Relaxed surfaces of Ba2BiRuO6 (P63/mmc)

Miller indices refer to the conventional cell with roughly a = 6.1 Å, c = 20.6 Å. A slab's termination, or an adsorbate's site, needn't be the most stable one. Unless it was free, the lattice is the bulk crystal's, which may come from another functional.

A (0001) slab (16 Ba, 8 Bi, 48 O and 8 Ru atoms), relaxed in r2SCAN with the first 40 atoms held:
80
Lattice="6.0744 0 0 0 10.5207 0 0 0 34.4514" pbc="T T F"
Ba 0 3.508 12.367
Ba 3.037 8.768 12.367
O 1.374 0.791 12.517
O 4.701 0.791 12.517
O 3.037 3.678 12.522
O 1.664 6.052 12.517
O 4.411 6.052 12.517
O 0 8.938 12.522
Bi 3.037 1.754 14.012
Bi 0 7.014 14.012
Ba 0 0 15.246
O 3.037 0 15.246
O 1.519 2.63 15.246
O 4.556 2.63 15.246
O 0 5.26 15.246
Ba 3.037 5.26 15.246
O 1.519 7.891 15.246
O 4.556 7.891 15.246
Bi 0 3.507 16.481
Bi 3.037 8.767 16.481
O 0 1.583 17.971
O 1.664 4.469 17.976
O 4.411 4.469 17.976
O 3.037 6.843 17.971
O 1.374 9.729 17.976
O 4.701 9.729 17.976
Ba 3.037 1.752 18.126
Ba 0 7.013 18.126
Ru 0 0 18.991
Ru 3.037 5.261 18.991
O 1.395 0.809 20.282
O 4.679 0.809 20.282
Ba 0 3.509 20.282
O 3.037 3.649 20.282
O 1.642 6.069 20.282
O 4.432 6.069 20.282
Ba 3.037 8.769 20.282
O 0 8.91 20.282
Ru 0 0 21.572
Ru 3.037 5.261 21.572
O 1.343 1.029 7.945
O 4.731 1.029 7.945
O 1.694 6.289 7.945
O 4.38 6.289 7.945
O 3.037 3.74 8.014
O 0 9 8.014
Ba 0 3.519 8.198
Ba 3.037 8.78 8.198
Ru 0 0.106 8.739
Ru 3.037 5.367 8.739
Ba 3.037 1.757 10.105
Ba 0 7.018 10.105
O 0 1.576 10.212
O 1.65 4.532 10.18
O 4.425 4.532 10.18
O 3.037 6.836 10.212
O 1.388 9.792 10.18
O 4.687 9.792 10.18
Ru 3.037 5.255 11.5
Ru 0 10.516 11.5
Ba 3.037 1.747 22.273
Ba 0 7.007 22.273
O 0 1.547 22.686
O 1.631 4.341 22.7
O 4.443 4.341 22.7
O 3.037 6.808 22.686
O 1.406 9.601 22.7
O 4.668 9.601 22.7
Bi 0 3.609 24.079
Bi 3.037 8.869 24.078
O 3.037 0.472 24.862
Ba 3.037 5.23 24.857
O 0 5.732 24.863
Ba 0 10.49 24.856
O 1.592 3.002 25.669
O 4.483 3.002 25.669
O 1.446 8.262 25.669
O 4.629 8.262 25.669
Bi 3.037 1.816 26.465
Bi 0 7.076 26.465

A (10-10) slab (16 Ba, 8 Bi, 48 O and 8 Ru atoms), relaxed in r2SCAN with the first 32 atoms held:
80
Lattice="6.0744 0 0 0 20.1412 0 0 0 26.3207" pbc="T T F"
O 1.664 2.729 11.321
O 4.411 2.729 11.321
O 1.664 7.341 11.321
O 4.411 7.341 11.321
O 1.642 15.106 11.339
O 4.432 15.106 11.339
O 3.037 5.035 12.141
O 3.037 12.795 12.113
O 3.037 17.417 12.113
Bi 0 1.235 12.284
Ba 0 5.035 12.282
Bi 0 8.836 12.284
Ba 0 12.95 12.283
Ba 0 17.262 12.283
O 1.519 0 13.16
O 4.556 0 13.16
O 1.519 10.071 13.16
O 4.556 10.071 13.16
Ba 3.037 2.879 14.038
Ba 3.037 7.191 14.038
Bi 3.037 11.305 14.037
Ba 3.037 15.106 14.039
Bi 3.037 18.907 14.037
O 0 2.724 14.208
O 0 7.346 14.208
O 0 15.106 14.18
O 1.395 5.035 14.982
O 4.679 5.035 14.982
O 1.374 12.8 14.999
O 4.701 12.8 14.999
O 1.374 17.412 14.999
O 4.701 17.412 14.999
O 1.604 0.34 8.403
O 4.469 9.732 8.402
Bi 5.756 11.248 8.709
Bi 0.318 18.964 8.71
Ba 0.314 2.747 9.019
O 3.109 2.715 9.003
Ba 5.76 7.324 9.019
O 2.965 7.356 9.004
O 3.036 15.106 9.06
Ba 0 15.105 9.173
O 1.57 5.003 9.798
O 4.505 5.068 9.798
O 4.567 12.714 9.813
O 1.563 12.838 9.796
O 4.511 17.373 9.795
O 1.507 17.497 9.812
O 0.317 10.148 10.378
O 5.757 20.062 10.379
Ba 3.096 0.264 10.517
Ru 3.086 3.79 10.483
Ru 2.989 6.281 10.483
Ba 2.978 9.808 10.516
Ru 2.991 13.749 10.505
Ru 3.083 16.463 10.505
Ru 0.046 3.678 15.816
Ru 6.028 6.392 15.816
Ba 6.016 10.333 15.804
Ru 6.026 13.86 15.838
Ru 0.049 16.352 15.838
Ba 0.059 19.878 15.804
O 2.72 0.08 15.941
O 3.354 9.993 15.943
O 4.544 2.644 16.508
O 1.474 2.768 16.525
O 4.601 7.303 16.524
O 1.53 7.427 16.508
O 1.468 15.073 16.523
O 4.607 15.138 16.523
Ba 3.037 5.036 17.148
O 6.074 5.036 17.261
Ba 2.723 12.817 17.301
O 6.003 12.785 17.317
O 0.072 17.427 17.317
Ba 3.351 17.394 17.301
Bi 3.355 1.177 17.611
Bi 2.719 8.894 17.611
O 1.432 10.409 17.919
O 4.641 19.802 17.918

A (10-12) slab (32 Ba, 16 Bi, 96 O and 16 Ru atoms), relaxed in r2SCAN with the first 84 atoms held:
160
Lattice="6.0744 0 0 0 22.7234 0 0 0 34.1083" pbc="T T F"
O 1.374 12.527 12.22
O 4.701 12.527 12.22
Ba 0 17.74 12.563
O 3.037 17.956 12.641
Ba 0 9.742 12.783
O 3.037 9.742 12.783
O 0 21.104 12.783
Ba 3.037 21.104 12.783
O 3.037 1.528 12.924
Ba 0 1.744 13.003
O 1.374 6.957 13.345
O 4.701 6.957 13.345
Ba 3.037 4.468 13.561
O 0 4.533 13.686
Bi 3.037 11.648 13.766
O 1.642 16.266 14.397
O 4.432 16.266 14.397
Ru 0 6.423 14.517
Ru 3.037 17.784 14.516
Ba 0 13.918 14.559
O 1.664 19.051 14.748
O 4.411 19.051 14.748
O 3.037 13.859 14.781
Bi 0 20.821 14.909
O 1.519 10.96 15.114
O 4.556 10.96 15.114
O 1.519 22.321 15.114
O 4.556 22.321 15.114
Bi 3.037 1.098 15.319
O 0 8.06 15.447
O 1.374 2.869 15.48
O 4.701 2.869 15.48
Ru 0 4.135 15.712
Ba 3.037 8.001 15.669
Ru 3.037 15.497 15.711
O 1.395 5.653 15.831
O 4.679 5.653 15.831
Bi 0 10.271 16.462
O 3.037 17.387 16.542
Ba 0 17.452 16.667
O 1.664 14.963 16.883
O 4.411 14.963 16.883
Ba 3.037 20.176 17.225
O 0 20.392 17.304
Ba 0 0.816 17.445
O 3.037 0.816 17.445
O 0 12.178 17.445
Ba 3.037 12.178 17.445
O 0 3.963 17.587
Ba 3.037 4.179 17.665
O 1.664 9.392 18.008
O 4.411 9.392 18.008
Ba 0 6.903 18.224
O 3.037 6.969 18.349
Bi 0 14.084 18.428
O 1.395 18.702 19.06
O 4.679 18.702 19.06
Ru 3.037 8.858 19.18
Ba 3.037 16.354 19.222
Ru 0 20.22 19.179
O 0 16.295 19.444
O 1.374 21.486 19.41
O 4.701 21.486 19.41
Bi 3.037 0.534 19.571
O 1.519 2.034 19.777
O 4.556 2.034 19.777
O 1.519 13.395 19.777
O 4.556 13.395 19.777
Bi 0 3.534 19.982
O 1.664 5.304 20.143
O 4.411 5.304 20.143
O 3.037 10.496 20.11
Ba 0 10.437 20.332
Ru 3.037 6.571 20.375
Ru 0 17.932 20.374
O 1.642 8.089 20.493
O 4.432 8.089 20.493
Bi 3.037 12.707 21.125
O 0 19.822 21.205
Ba 3.037 19.887 21.329
O 1.374 17.398 21.546
O 4.701 17.398 21.546
Ba 0 22.611 21.888
O 3.037 0.104 21.966
O 3.037 17.832 7.881
O 0 15.642 8.024
Ba 0 18.223 8.009
Ba 3.037 6.589 8.338
Ba 3.037 15.359 8.278
Ba 3.037 22.166 8.432
O 0 22.55 8.357
O 0 7.074 8.608
O 1.663 4.475 8.737
O 4.411 4.475 8.737
Ba 0 2.252 9.036
Bi 0 9.069 9.025
O 3.037 2.003 9.054
O 1.539 20.069 9.17
O 4.536 20.069 9.17
Ru 3.037 3.858 9.833
O 1.433 13.932 9.842
O 4.641 13.932 9.842
Bi 3.037 18.616 9.796
Ru 0 15.412 9.885
Bi 0 21.399 10.132
O 0 11.439 10.158
O 1.36 16.739 10.156
O 4.714 16.739 10.156
Ba 3.037 11.508 10.318
O 1.555 8.879 10.409
O 4.52 8.879 10.409
Ba 0 5.469 10.839
O 3.037 5.596 10.766
O 1.698 0.27 10.865
O 4.376 0.27 10.865
Ru 0 13.083 11.025
Ru 3.037 1.585 11.066
O 1.636 3.106 11.156
O 4.438 3.106 11.156
Bi 3.037 7.875 11.761
O 0 14.972 11.896
Ba 3.037 15.177 12.092
O 3.037 14.813 21.723
Ba 0 14.691 21.943
O 0 2.797 22.148
Ba 3.037 2.96 22.154
Ba 0 6.39 22.308
O 3.037 6.519 22.318
O 0 9.888 22.789
Ba 3.037 9.286 22.872
O 1.354 12.466 22.92
O 4.72 12.466 22.92
Bi 3.037 16.407 23.159
Ba 0 18.851 23.715
O 1.69 21.141 23.685
O 4.385 21.141 23.685
O 1.531 4.568 23.761
O 4.543 4.568 23.761
O 3.037 18.699 23.783
Ru 0 11.587 23.936
Ru 3.037 22.705 23.866
O 1.572 1.173 24.059
O 4.502 1.173 24.059
Bi 0 3.069 24.206
O 1.369 7.753 24.29
O 4.705 7.753 24.29
Bi 3.037 5.916 24.422
O 1.47 15.354 24.362
O 4.604 15.354 24.362
Ru 0 9.005 24.492
O 1.382 10.5 24.832
O 4.692 10.5 24.832
Ba 3.037 12.651 24.936
Ru 3.037 20.156 25.03
O 0 12.929 25.413
Bi 0 14.988 25.726
Ba 0 22.006 25.657
O 3.037 22.035 25.73
O 1.549 19.666 25.89
O 4.525 19.666 25.89

A (11-20) slab (32 Ba, 16 Bi, 96 O and 16 Ru atoms), relaxed in r2SCAN with the first 64 atoms held:
160
Lattice="10.5207 0 0 0 20.1412 0 0 0 27.9487" pbc="T T F"
Ba 0 0 12.456
O 5.26 0 12.456
Bi 3.507 1.235 12.456
O 1.583 2.724 12.456
Ba 7.013 2.879 12.456
Ru 0 3.745 12.456
Ba 3.509 5.035 12.456
O 8.91 5.035 12.456
Ru 0 6.326 12.456
Ba 7.013 7.191 12.456
O 1.583 7.346 12.456
Bi 3.507 8.836 12.456
Ba 0 10.071 12.456
O 5.26 10.071 12.456
Bi 7.014 11.305 12.456
O 8.938 12.795 12.456
Ba 3.508 12.95 12.456
Ru 0 13.815 12.456
O 1.611 15.106 12.456
Ba 7.012 15.106 12.456
Ru 0 16.396 12.456
Ba 3.508 17.262 12.456
O 8.938 17.417 12.456
Bi 7.014 18.907 12.456
O 9.729 2.729 13.829
O 9.729 7.341 13.829
O 0.791 12.8 13.829
O 0.791 17.412 13.829
O 0.809 5.035 13.851
O 9.712 15.106 13.851
O 2.63 0 13.974
O 7.891 0 13.974
O 2.63 10.071 13.974
O 7.891 10.071 13.974
O 4.469 2.729 14.119
O 6.069 5.035 14.098
O 4.469 7.341 14.119
O 6.052 12.8 14.119
O 4.452 15.106 14.098
O 6.052 17.412 14.119
O 0 0 15.493
Ba 5.26 0 15.493
Bi 8.767 1.235 15.493
O 6.843 2.724 15.493
Ba 1.752 2.879 15.493
Ru 5.261 3.745 15.493
O 3.649 5.035 15.493
Ba 8.769 5.035 15.493
Ru 5.261 6.326 15.493
Ba 1.752 7.191 15.493
O 6.843 7.346 15.493
Bi 8.767 8.836 15.493
O 0 10.071 15.493
Ba 5.26 10.071 15.493
Bi 1.754 11.305 15.493
O 3.678 12.795 15.493
Ba 8.768 12.95 15.493
Ru 5.26 13.815 15.493
Ba 1.752 15.106 15.493
O 6.871 15.106 15.493
Ru 5.26 16.396 15.493
Ba 8.768 17.262 15.493
O 3.678 17.417 15.493
Bi 1.754 18.907 15.493
O 4.781 2.577 8.255
O 4.781 7.494 8.255
O 4.536 15.106 8.316
O 6.38 5.036 8.379
O 3.048 0.366 8.457
O 3.048 9.704 8.458
O 6.218 12.523 8.458
O 6.218 17.689 8.458
Ba 5.339 0.002 9.31
Ba 2.358 2.635 9.271
Ba 2.358 7.436 9.271
Ba 5.34 10.068 9.309
Bi 1.864 11.103 9.348
Bi 1.864 19.109 9.348
Bi 8.996 1.374 9.449
O 3.928 5.035 9.442
Bi 8.996 8.696 9.449
Ru 5.464 3.69 9.508
Ru 5.463 6.38 9.508
Ru 5.278 13.724 9.509
Ru 5.278 16.488 9.509
O 6.847 15.106 9.58
O 3.658 12.733 9.662
Ba 8.514 12.977 9.738
Ba 2.15 15.106 9.706
Ba 8.514 17.235 9.738
O 3.658 17.479 9.661
O 0.413 0.612 9.778
O 7.04 2.608 9.829
Ba 8.55 5.035 9.786
O 7.039 7.463 9.829
O 0.413 9.458 9.778
O 8.171 10.245 10.549
O 8.171 19.967 10.549
O 4.464 2.765 10.917
O 4.463 7.305 10.917
O 4.431 15.106 10.874
O 6.189 5.035 10.993
O 0.714 12.867 11.003
O 0.714 17.345 11.003
O 9.519 2.694 11.091
O 0.72 5.035 11.063
O 9.519 7.377 11.091
O 6.106 12.9 11.077
O 9.656 15.106 11.089
O 6.106 17.312 11.077
O 2.562 10.504 11.222
O 2.563 19.708 11.222
O 7.823 10.504 16.727
O 7.822 19.707 16.726
O 4.259 2.694 16.858
O 5.98 5.035 16.886
O 4.259 7.377 16.858
O 0.846 12.9 16.872
O 5.974 12.867 16.945
O 4.395 15.106 16.86
O 0.846 17.312 16.871
O 5.974 17.345 16.946
O 9.723 2.766 17.032
O 0.928 5.035 16.956
O 9.724 7.305 17.032
O 9.691 15.106 17.075
O 2.91 10.245 17.399
O 2.91 19.967 17.399
O 1.779 2.608 18.12
O 1.78 7.462 18.12
O 5.673 0.612 18.171
Ba 3.29 5.035 18.163
O 5.674 9.458 18.171
Ba 3.254 12.977 18.211
Ba 7.41 15.106 18.243
Ba 3.254 17.235 18.211
O 8.918 12.733 18.287
O 8.918 17.479 18.287
Ru 0.203 3.69 18.441
Ru 0.203 6.38 18.441
Ru 0.018 13.724 18.44
O 1.587 15.106 18.369
Ru 0.018 16.488 18.44
Bi 3.735 1.374 18.5
O 9.188 5.036 18.507
Bi 3.736 8.696 18.5
Ba 0.079 0.002 18.639
Ba 0.079 10.069 18.639
Bi 7.125 11.103 18.6
Bi 7.125 19.109 18.6
Ba 7.618 2.635 18.677
Ba 7.619 7.436 18.678
O 8.309 0.366 19.491
O 8.309 9.705 19.492
O 0.958 12.523 19.491
O 0.957 17.689 19.491
O 1.12 5.035 19.57
O 9.796 15.106 19.633
O 10.041 2.577 19.694
O 10.042 7.493 19.694
